Relaxed structures: Fm-3m NaF(100) on F-43m CdSe(110)

8 cells of NaF(100) on 3 of CdSe(110), with [011] along [001]; the film is strained by +0.8% and −4.9% in the plane and +0.9% along its normal. The learned potential PET-MAD placed the film on the substrate, for up to three pairs of terminations. DFT then relaxed up to 6 Å on each side of the interface, with the rest of the substrate held and the rest of the film rigid, and the same atoms of each slab alone.

The interface (33 Cd, 64 F, 64 Na and 33 Se atoms), relaxed in r2SCAN+rVV10:
194
Lattice="0 6.1109 0 -12.9632 0 0 0 0 56" pbc="T T F"
Se -10.797 1.693 7.608
Se -6.476 1.693 7.608
Se -2.155 1.693 7.608
Cd -12.958 0.479 8.34
Cd -8.637 0.479 8.34
Cd -4.316 0.479 8.34
Cd -10.798 3.071 9.832
Cd -6.477 3.071 9.832
Cd -2.156 3.071 9.832
Se -12.96 4.598 10.002
Se -8.639 4.598 10.002
Se -4.318 4.598 10.002
Se -10.798 1.574 12.07
Se -6.477 1.574 12.07
Se -2.156 1.574 12.07
Cd -12.958 0.041 12.159
Cd -8.637 0.041 12.159
Cd -4.316 0.041 12.159
Cd -10.803 3.055 14.264
Cd -6.482 3.055 14.264
Cd -2.16 3.055 14.264
Se -8.642 4.583 14.264
Se -4.321 4.583 14.264
Se 0 4.583 14.264
Cd -8.642 0 16.425
Cd -4.321 0 16.425
Cd 0 0 16.425
Se -10.803 1.528 16.425
Se -6.482 1.528 16.425
Se -2.16 1.528 16.425
Cd -10.803 3.055 18.585
Cd -6.482 3.055 18.585
Cd -2.16 3.055 18.585
Se -8.642 4.583 18.585
Se -4.321 4.583 18.585
Se 0 4.583 18.585
Cd -8.642 0 20.746
Cd -4.321 0 20.746
Cd 0 0 20.746
Se -10.803 1.528 20.746
Se -6.482 1.528 20.746
Se -2.16 1.528 20.746
Cd -10.803 3.055 22.907
Cd -6.482 3.055 22.907
Cd -2.16 3.055 22.907
Se -8.642 4.583 22.907
Se -4.321 4.583 22.907
Se 0 4.583 22.907
Cd -0.018 0.002 25.044
Se -6.495 1.503 25.023
Cd -8.681 0.001 25.067
Se -10.824 1.542 25.067
Se -2.17 1.545 25.071
Cd -4.308 6.109 25.071
Cd -6.511 3.086 27.118
Se -0.03 4.475 27.136
Cd -10.742 3.032 27.272
Cd -2.278 3.024 27.288
Se -8.654 4.639 27.262
Se -4.365 4.634 27.265
Cd -0.034 0.363 28.759
Cd -8.596 0.282 29.242
Cd -4.46 0.275 29.245
Se -6.525 1.828 29.386
Se -10.85 1.609 29.455
Se -2.192 1.588 29.464
F -8.261 5.644 31.485
F -4.851 5.644 31.487
Na -6.561 4.016 31.829
Na -9.861 4.082 32.135
Na -6.561 1.063 32.151
Na -3.27 4.086 32.154
Na -9.879 1.096 32.255
Na -3.251 1.099 32.262
Na -0.088 1.095 32.291
F -8.214 2.582 32.298
F -4.912 2.584 32.31
Na -0.086 4.117 32.333
F -11.439 5.641 32.287
F -1.695 5.641 32.301
F -11.46 2.618 32.452
F -1.676 2.62 32.461
F -6.567 4.169 34.445
F -6.568 1.019 34.464
Na -8.173 2.607 34.524
Na -4.963 2.607 34.531
F -9.777 4.145 34.546
F -9.771 1.045 34.561
F -3.365 1.045 34.568
F -0.086 1.06 34.63
Na -11.423 2.6 34.633
Na -1.712 2.6 34.639
F -3.358 4.145 34.556
Na -11.432 5.647 34.569
Na -8.19 5.639 34.622
Na -4.946 5.639 34.625
Na -1.703 5.647 34.577
F -0.085 4.133 34.651
F -8.176 2.597 36.846
F -4.963 2.597 36.849
Na -9.806 1.068 36.881
Na -6.57 1.072 36.874
Na -3.332 1.068 36.884
Na -0.087 1.063 36.894
F -11.418 2.595 36.905
F -1.719 2.595 36.907
Na -9.808 4.123 36.878
Na -6.57 4.12 36.873
Na -3.33 4.123 36.882
Na -0.087 4.129 36.903
F -11.415 5.652 36.89
F -8.175 5.65 36.879
F -4.964 5.65 36.88
F -1.722 5.652 36.893
F -9.81 1.068 39.19
F -6.569 1.068 39.19
F -3.328 1.068 39.19
F -0.088 1.068 39.19
Na -11.43 2.596 39.19
Na -8.19 2.596 39.19
Na -4.949 2.596 39.19
Na -1.708 2.596 39.19
F -9.81 4.123 39.19
F -6.569 4.123 39.19
F -3.328 4.123 39.19
F -0.088 4.123 39.19
Na -11.43 5.651 39.19
Na -8.19 5.651 39.19
Na -4.949 5.651 39.19
Na -1.708 5.651 39.19
Na -9.81 1.068 41.483
Na -6.569 1.068 41.483
Na -3.328 1.068 41.483
Na -0.088 1.068 41.483
F -11.43 2.596 41.483
F -8.19 2.596 41.483
F -4.949 2.596 41.483
F -1.708 2.596 41.483
Na -9.81 4.123 41.483
Na -6.569 4.123 41.483
Na -3.328 4.123 41.483
Na -0.088 4.123 41.483
F -11.43 5.651 41.483
F -8.19 5.651 41.483
F -4.949 5.651 41.483
F -1.708 5.651 41.483
F -9.81 1.068 43.776
F -6.569 1.068 43.776
F -3.328 1.068 43.776
F -0.088 1.068 43.776
Na -11.43 2.596 43.776
Na -8.19 2.596 43.776
Na -4.949 2.596 43.776
Na -1.708 2.596 43.776
F -9.81 4.123 43.776
F -6.569 4.123 43.776
F -3.328 4.123 43.776
F -0.088 4.123 43.776
Na -11.43 5.651 43.776
Na -8.19 5.651 43.776
Na -4.949 5.651 43.776
Na -1.708 5.651 43.776
Na -9.805 1.072 46.084
Na -6.564 1.072 46.084
Na -3.323 1.072 46.084
Na -0.082 1.072 46.084
F -11.423 2.6 46.077
F -8.182 2.6 46.077
F -4.942 2.6 46.077
F -1.701 2.6 46.077
Na -9.805 4.127 46.084
Na -6.564 4.127 46.084
Na -3.323 4.127 46.084
Na -0.082 4.127 46.084
F -11.423 5.656 46.077
F -8.182 5.656 46.077
F -4.942 5.656 46.077
F -1.701 5.656 46.077
F -9.808 1.066 48.411
F -6.567 1.066 48.411
F -3.326 1.066 48.411
F -0.085 1.066 48.411
Na -11.429 2.593 48.371
Na -8.189 2.593 48.371
Na -4.948 2.593 48.371
Na -1.707 2.593 48.371
F -9.808 4.122 48.411
F -6.567 4.122 48.411
F -3.326 4.122 48.411
F -0.085 4.122 48.411
Na -11.429 5.649 48.371
Na -8.189 5.649 48.371
Na -4.948 5.649 48.371
Na -1.707 5.649 48.371

The strained slab of Fm-3m NaF(100) alone (64 F and 64 Na atoms), relaxed in r2SCAN+rVV10:
128
Lattice="0 6.1109 0 -12.9632 0 0 0 0 30.24" pbc="T T F"
Na -9.815 1.065 7.073
Na -6.574 1.066 7.073
Na -3.333 1.065 7.073
Na -0.092 1.065 7.072
F -11.434 2.593 7.056
F -8.194 2.593 7.056
F -4.953 2.593 7.056
F -1.712 2.593 7.055
Na -9.814 4.121 7.073
Na -6.574 4.121 7.073
Na -3.333 4.12 7.072
Na -0.091 4.121 7.071
F -11.434 5.649 7.056
F -8.194 5.649 7.057
F -4.953 5.648 7.056
F -1.712 5.648 7.056
F -9.815 1.066 9.373
F -6.574 1.066 9.372
F -3.333 1.067 9.372
F -0.092 1.067 9.372
Na -11.436 2.594 9.369
Na -8.195 2.593 9.368
Na -4.954 2.594 9.368
Na -1.713 2.595 9.367
F -9.815 4.122 9.373
F -6.574 4.122 9.373
F -3.333 4.122 9.372
F -0.092 4.122 9.372
Na -11.435 5.65 9.369
Na -8.196 5.649 9.368
Na -4.955 5.649 9.368
Na -1.713 5.65 9.368
Na -9.815 1.069 11.678
Na -6.574 1.067 11.676
Na -3.334 1.068 11.678
Na -0.092 1.068 11.678
F -11.435 2.596 11.678
F -8.195 2.595 11.677
F -4.954 2.596 11.677
F -1.712 2.595 11.677
Na -9.816 4.123 11.677
Na -6.574 4.123 11.678
Na -3.333 4.123 11.677
Na -0.093 4.123 11.677
F -11.435 5.652 11.677
F -8.194 5.651 11.677
F -4.953 5.651 11.677
F -1.712 5.651 11.677
F -9.815 1.069 13.982
F -6.574 1.069 13.982
F -3.333 1.069 13.982
F -0.092 1.069 13.982
Na -11.435 2.597 13.982
Na -8.194 2.597 13.982
Na -4.954 2.597 13.982
Na -1.713 2.597 13.982
F -9.815 4.125 13.982
F -6.574 4.125 13.982
F -3.333 4.125 13.982
F -0.092 4.125 13.982
Na -11.435 5.653 13.982
Na -8.194 5.653 13.982
Na -4.954 5.653 13.982
Na -1.713 5.653 13.982
Na -9.815 1.069 16.275
Na -6.574 1.069 16.275
Na -3.333 1.069 16.275
Na -0.092 1.069 16.275
F -11.435 2.597 16.275
F -8.194 2.597 16.275
F -4.954 2.597 16.275
F -1.713 2.597 16.275
Na -9.815 4.125 16.275
Na -6.574 4.125 16.275
Na -3.333 4.125 16.275
Na -0.092 4.125 16.275
F -11.435 5.653 16.275
F -8.194 5.653 16.275
F -4.954 5.653 16.275
F -1.713 5.653 16.275
F -9.815 1.069 18.567
F -6.574 1.069 18.567
F -3.333 1.069 18.567
F -0.092 1.069 18.567
Na -11.435 2.597 18.567
Na -8.194 2.597 18.567
Na -4.954 2.597 18.567
Na -1.713 2.597 18.567
F -9.815 4.125 18.567
F -6.574 4.125 18.567
F -3.333 4.125 18.567
F -0.092 4.125 18.567
Na -11.435 5.653 18.567
Na -8.194 5.653 18.567
Na -4.954 5.653 18.567
Na -1.713 5.653 18.567
Na -9.809 1.073 20.876
Na -6.569 1.073 20.876
Na -3.328 1.073 20.876
Na -0.087 1.073 20.876
F -11.428 2.602 20.869
F -8.187 2.602 20.869
F -4.947 2.602 20.869
F -1.706 2.602 20.869
Na -9.809 4.129 20.876
Na -6.569 4.129 20.876
Na -3.328 4.129 20.876
Na -0.087 4.129 20.876
F -11.428 5.657 20.869
F -8.187 5.657 20.869
F -4.947 5.657 20.869
F -1.706 5.657 20.869
F -9.812 1.068 23.203
F -6.572 1.068 23.203
F -3.331 1.068 23.203
F -0.09 1.068 23.203
Na -11.434 2.595 23.163
Na -8.193 2.595 23.163
Na -4.953 2.595 23.163
Na -1.712 2.595 23.163
F -9.812 4.123 23.203
F -6.572 4.123 23.203
F -3.331 4.123 23.203
F -0.09 4.123 23.203
Na -11.434 5.65 23.163
Na -8.193 5.65 23.163
Na -4.953 5.65 23.163
Na -1.712 5.65 23.163
